Relaxed structures: CuAl with Ni on 2 of 10 Cu sites and Pb on 2 of 10 Al sites

The cell and atoms relaxed within their starting symmetry. The learned potential PET-MAD chose the sites of any additives.

The crystal (Al8Cu8Ni2Pb2), relaxed in r2SCAN:
{"group": "P-1", "cell": {"a": 6.401, "b": 6.499, "c": 8.275, "alpha": 72.55, "beta": 70.97, "gamma": 66.78}, "sites": [["Al", "2i", 0.1522, 0.5575, 0.5442], ["Al", "2i", 0.2418, 0.9936, 0.1979], ["Al", "2i", 0.2538, 0.0094, 0.6761], ["Al", "2i", 0.474, 0.5242, 0.7378], ["Cu", "1a", 0, 0, 0], ["Cu", "1b", 0, 0, 0.5], ["Cu", "2i", 0.3066, 0.2198, 0.8717], ["Cu", "2i", 0.4396, 0.8036, 0.9322], ["Cu", "2i", 0.448, 0.774, 0.4401], ["Ni", "2i", 0.2778, 0.2387, 0.3813], ["Pb", "2i", 0.1476, 0.5404, 0.1019]]}
